Relaxed structures: Fm-3m NaBr(100) on P213 ZrOS(100)

2 cells of NaBr(100) on 1 of ZrOS(100), with [010] along [010]; the film is strained by −3.1% and −3.1% in the plane and +1.3% along its normal. The learned potential PET-MAD placed the film on the substrate, for up to three pairs of terminations. DFT then relaxed up to 6 Å on each side of the interface, with the rest of the substrate held and the rest of the film rigid, and the same atoms of each slab alone.

The interface (14 Br, 14 Na, 14 O, 14 S and 14 Zr atoms), relaxed in r2SCAN+rVV10:
70
Lattice="5.708 0 0 0 5.708 0 0 0 53.76" pbc="T T F"
O 0.837 0.576 7.417
S 3.427 5.129 7.515
Zr 4.854 1.415 7.585
S 0.43 3.29 8.523
O 3.295 2.33 8.566
Zr 1.885 0.961 9.056
Zr 3.895 3.849 9.83
S 5.213 0.503 10.28
O 2.337 5.128 10.355
S 2.393 2.365 11.376
O 5.17 3.416 11.425
Zr 1.05 4.66 11.893
Zr 4.686 1.832 12.682
O 0.54 0.54 13.164
S 3.327 5.235 13.231
O 3.394 2.314 14.244
S 0.473 3.327 14.177
Zr 1.832 1.022 14.726
Zr 3.876 3.876 15.536
O 2.314 5.168 16.018
S 5.235 0.473 16.085
S 2.381 2.381 17.031
O 5.168 3.394 17.098
Zr 1.022 4.686 17.581
Zr 4.686 1.832 18.39
O 0.54 0.54 18.872
S 3.327 5.235 18.939
S 0.473 3.327 19.885
O 3.394 2.314 19.952
Zr 1.832 1.022 20.434
Zr 3.894 3.884 21.246
O 2.306 5.141 21.682
S 5.233 0.48 21.756
S 2.366 2.355 22.798
O 5.176 3.409 22.799
Zr 1.032 4.704 23.271
Zr 4.684 1.868 24.102
O 0.419 0.516 24.559
S 3.251 5.231 24.605
S 0.596 3.396 25.583
Zr 1.935 1.312 25.686
O 3.658 2.16 25.811
Na 4.393 1.576 28.01
Na 1.372 4.023 28.316
Br 1.496 1.139 28.357
Br 4.232 4.349 28.525
Br 4.29 1.387 31.34
Br 1.408 4.174 31.362
Na 4.261 4.24 31.379
Na 1.436 1.32 31.489
Br 1.419 1.352 34.375
Na 4.273 1.352 34.375
Na 1.419 4.206 34.375
Br 4.273 4.206 34.375
Na 1.419 1.352 37.359
Br 4.273 1.352 37.359
Br 1.419 4.206 37.359
Na 4.273 4.206 37.359
Br 1.419 1.352 40.343
Na 4.273 1.352 40.343
Na 1.419 4.206 40.343
Br 4.273 4.206 40.343
Na 1.429 1.356 43.347
Br 4.279 1.353 43.306
Br 1.425 4.207 43.306
Na 4.282 4.21 43.347
Na 4.279 1.353 46.233
Na 1.425 4.207 46.233
Br 1.425 1.352 46.385
Br 4.279 4.206 46.385

The strained slab of Fm-3m NaBr(100) alone (14 Br and 14 Na atoms), relaxed in r2SCAN+rVV10:
28
Lattice="5.708 0 0 0 5.708 0 0 0 32" pbc="T T F"
Br 1.411 1.335 6.984
Br 4.26 4.196 6.981
Na 4.263 1.347 7.135
Na 1.403 4.19 7.14
Na 1.406 1.339 10.003
Na 4.259 4.205 9.989
Br 4.259 1.342 10.052
Br 1.405 4.19 10.051
Br 1.397 1.345 13.009
Na 4.251 1.345 13.009
Na 1.397 4.199 13.009
Br 4.251 4.199 13.009
Na 1.397 1.345 15.993
Br 4.251 1.345 15.993
Br 1.397 4.199 15.993
Na 4.251 4.199 15.993
Br 1.397 1.345 18.977
Na 4.251 1.345 18.977
Na 1.397 4.199 18.977
Br 4.251 4.199 18.977
Br 4.258 1.346 21.941
Br 1.404 4.2 21.941
Na 1.407 1.349 21.981
Na 4.261 4.203 21.981
Na 4.258 1.346 24.867
Na 1.403 4.2 24.867
Br 1.404 1.344 25.019
Br 4.258 4.198 25.019

The interface (14 Br, 14 Na, 14 O, 14 S and 14 Zr atoms), relaxed in r2SCAN+rVV10:
70
Lattice="5.708 0 0 0 5.708 0 0 0 53.76" pbc="T T F"
S 2.578 2.355 7.282
O 5.412 3.293 7.439
Zr 1.189 4.28 8.124
Zr 4.662 1.896 8.672
O 0.548 0.471 8.944
S 3.433 5.222 9.195
O 3.439 2.306 10.293
S 0.511 3.268 10.283
Zr 1.829 0.99 10.578
Zr 3.849 3.899 11.555
S 5.26 0.463 12.033
O 2.299 5.192 11.959
S 2.381 2.381 13.001
O 5.168 3.394 13.069
Zr 1.022 4.686 13.551
Zr 4.686 1.832 14.36
O 0.54 0.54 14.842
S 3.327 5.235 14.91
O 3.394 2.314 15.923
S 0.473 3.327 15.855
Zr 1.832 1.022 16.405
Zr 3.876 3.876 17.214
O 2.314 5.168 17.696
S 5.235 0.473 17.764
S 2.381 2.381 18.709
O 5.168 3.394 18.777
Zr 1.022 4.686 19.259
Zr 4.686 1.832 20.068
O 0.54 0.54 20.55
S 3.327 5.235 20.618
S 0.453 3.315 21.58
O 3.408 2.336 21.668
Zr 1.849 1.039 22.067
Zr 3.888 3.843 23.044
O 2.247 5.115 23.281
S 5.205 0.415 23.362
S 2.325 2.32 24.435
O 5.23 3.272 24.652
Zr 1.051 4.719 24.904
Zr 4.578 1.494 25.606
S 3.281 5.078 26.06
O 0.417 0.478 26.165
Na 1.289 1.155 28.205
Br 4.085 1.735 28.445
Br 1.066 4.062 28.615
Na 3.947 4.531 28.655
Br 1.161 1.351 31.461
Na 1.119 4.203 31.518
Na 4.017 1.463 31.566
Br 3.975 4.311 31.555
Na 1.138 1.404 34.509
Br 3.992 1.404 34.509
Br 1.138 4.258 34.509
Na 3.992 4.258 34.509
Br 1.138 1.404 37.493
Na 3.992 1.404 37.493
Na 1.138 4.258 37.493
Br 3.992 4.258 37.493
Na 1.138 1.404 40.477
Br 3.992 1.404 40.477
Br 1.138 4.258 40.477
Na 3.992 4.258 40.477
Br 1.145 1.405 43.44
Br 3.999 4.259 43.44
Na 4.002 1.408 43.481
Na 1.148 4.262 43.481
Na 1.144 1.405 46.367
Na 3.998 4.259 46.367
Br 3.999 1.404 46.519
Br 1.145 4.258 46.519

The interface (14 Br, 14 Na, 14 O, 14 S and 14 Zr atoms), relaxed in r2SCAN+rVV10:
70
Lattice="5.708 0 0 0 5.708 0 0 0 56" pbc="T T F"
S 5.55 0.614 7.231
O 5.296 3.346 8.249
Zr 0.767 4.808 8.782
Zr 4.797 1.88 9.409
S 3.228 5.301 9.763
O 0.475 0.588 10.139
O 3.336 2.386 10.881
S 0.463 3.357 11.043
Zr 1.879 1.055 11.535
Zr 3.884 3.859 12.275
O 2.33 5.158 12.759
S 5.209 0.477 12.875
S 2.381 2.381 13.792
O 5.168 3.394 13.859
Zr 1.022 4.686 14.341
Zr 4.686 1.832 15.15
O 0.54 0.54 15.633
S 3.327 5.235 15.7
S 0.473 3.327 16.646
O 3.394 2.314 16.713
Zr 1.832 1.022 17.195
Zr 3.876 3.876 18.005
O 2.314 5.168 18.487
S 5.235 0.473 18.554
S 2.381 2.381 19.5
O 5.168 3.394 19.567
Zr 1.022 4.686 20.049
Zr 4.686 1.832 20.858
O 0.54 0.54 21.341
S 3.327 5.235 21.408
S 0.483 3.329 22.348
O 3.371 2.307 22.412
Zr 1.825 1.012 22.923
Zr 3.822 3.885 23.669
S 5.222 0.487 24.179
O 2.352 5.215 24.284
O 5.145 3.414 25.144
S 2.442 2.4 25.317
Zr 0.925 4.641 25.726
Zr 4.913 1.833 26.485
O 0.542 0.454 26.912
S 0.345 3.39 27.937
Br 3.632 0.88 28.706
Na 0.899 0.805 29.192
Na 4.193 3.98 30.421
Br 1.357 4.35 30.983
Br 4.172 4.148 33.65
Na 1.316 4.2 33.814
Br 1.298 1.349 33.867
Na 4.15 1.293 33.931
Na 1.304 1.32 36.809
Br 4.158 1.32 36.809
Br 1.304 4.174 36.809
Na 4.158 4.174 36.809
Br 1.304 1.32 39.793
Na 4.158 1.32 39.793
Na 1.304 4.174 39.793
Br 4.158 4.174 39.793
Na 1.304 1.32 42.777
Br 4.158 1.32 42.777
Br 1.304 4.174 42.777
Na 4.158 4.174 42.777
Br 1.311 1.321 45.74
Br 4.165 4.175 45.74
Na 4.168 1.324 45.78
Na 1.314 4.178 45.78
Na 1.31 1.321 48.667
Na 4.164 4.175 48.667
Br 4.165 1.319 48.818
Br 1.311 4.173 48.818
